Relaxed surfaces of Mo2Re2O13 (Cmc21)

Miller indices refer to the conventional cell with roughly a = 31.4 Å, b = 5.2 Å, c = 5.3 Å. A slab's termination, or an adsorbate's site, needn't be the most stable one. Unless it was free, the lattice is the bulk crystal's, which may come from another functional.

A (100) slab (4 Mo, 26 O and 4 Re atoms), relaxed in r2SCAN+rVV10:
34
Lattice="5.309 0 0 0 5.4039 0 0 0 28.5317" pbc="T T F"
O 0.752 0.039 7.315
O 4.557 2.741 7.315
O 2.876 1.179 8.531
O 2.433 3.881 8.531
Re 1.354 0.399 8.855
Re 3.955 3.101 8.855
O 0.394 1.755 9.347
O 4.916 4.457 9.347
O 3.622 2.477 10.636
O 1.687 5.179 10.636
O 0.301 1.534 12.183
O 5.008 4.236 12.183
Mo 1.381 0.212 12.458
Mo 3.928 2.914 12.458
O 2.896 1.019 12.747
O 2.413 3.721 12.747
O 4.394 2.604 14.266
O 0.915 5.305 14.266
O 2.896 1.019 15.785
O 2.413 3.721 15.785
Mo 1.381 0.212 16.073
Mo 3.928 2.914 16.073
O 0.301 1.534 16.349
O 5.008 4.236 16.349
O 3.622 2.477 17.895
O 1.687 5.179 17.895
O 0.394 1.755 19.185
O 4.916 4.457 19.185
Re 1.354 0.399 19.676
Re 3.955 3.101 19.676
O 2.876 1.179 20.001
O 2.433 3.881 20.001
O 0.752 0.039 21.217
O 4.557 2.741 21.217

A (100) slab (8 Mo, 52 O and 8 Re atoms), relaxed in r2SCAN+rVV10 with the first 36 atoms held:
68
Lattice="5.309 0 0 0 5.4039 0 0 0 43.7627" pbc="T T F"
O 4.394 2.617 14.266
O 0.915 5.319 14.266
O 2.895 1.032 15.788
O 2.414 3.733 15.788
Mo 1.379 0.223 16.075
Mo 3.93 2.925 16.075
O 0.3 1.548 16.351
O 5.009 4.25 16.351
O 3.631 2.485 17.896
O 1.678 5.187 17.896
O 0.376 1.739 19.217
O 4.933 4.441 19.217
Re 1.355 0.386 19.685
Re 3.954 3.088 19.685
O 2.876 1.177 19.973
O 2.433 3.879 19.973
O 0.793 0.017 21.242
O 4.516 2.719 21.242
O 3.447 0.017 22.521
O 1.862 2.719 22.521
O 0.221 1.177 23.79
O 5.088 3.879 23.79
Re 4.01 0.386 24.078
Re 1.299 3.088 24.078
O 3.031 1.739 24.546
O 2.278 4.441 24.546
O 0.976 2.485 25.867
O 4.333 5.187 25.867
O 2.954 1.548 27.412
O 2.355 4.25 27.412
Mo 4.033 0.223 27.688
Mo 1.276 2.925 27.688
O 0.24 1.032 27.975
O 5.069 3.733 27.975
O 1.739 2.617 29.497
O 3.57 5.319 29.497
O 0.75 0.055 7.317
O 4.559 2.757 7.317
O 2.876 1.195 8.53
O 2.433 3.896 8.53
Re 1.354 0.415 8.857
Re 3.955 3.117 8.857
O 0.395 1.771 9.35
O 4.914 4.473 9.35
O 3.621 2.49 10.636
O 1.688 5.192 10.636
O 0.301 1.547 12.182
O 5.008 4.249 12.182
Mo 1.382 0.226 12.458
Mo 3.928 2.928 12.458
O 2.896 1.033 12.748
O 2.413 3.735 12.748
O 0.241 1.033 31.015
O 5.068 3.735 31.015
Mo 4.036 0.226 31.304
Mo 1.273 2.928 31.304
O 2.955 1.547 31.581
O 2.354 4.249 31.581
O 0.967 2.49 33.126
O 4.343 5.192 33.126
O 3.049 1.771 34.412
O 2.26 4.473 34.412
Re 4.009 0.415 34.906
Re 1.3 3.117 34.906
O 0.222 1.195 35.233
O 5.087 3.896 35.233
O 3.404 0.055 36.445
O 1.905 2.757 36.445
